Relaxed crystal structures

ScGeH (I41/amd), relaxed in r2SCAN:
{"group": "I4_1/amd", "origin": 1, "cell": {"a": 3.761, "c": 22.333}, "sites": [["Sc", "8e", 0, 0, 0.2987], ["Ge", "8e", 0, 0, 0.1599], ["H", "4a", 0, 0, 0], ["H", "4b", 0, 0, 0.5]]}

ScGeH (Pnma), relaxed in r2SCAN:
{"group": "Pnma", "cell": {"a": 7.268, "b": 3.735, "c": 5.834}, "sites": [["Sc", "4c", 0.1674, 0.25, 0.6035], ["Ge", "4c", 0.0375, 0.25, 0.1292], ["H", "4c", 0.3879, 0.25, 0.939]]}
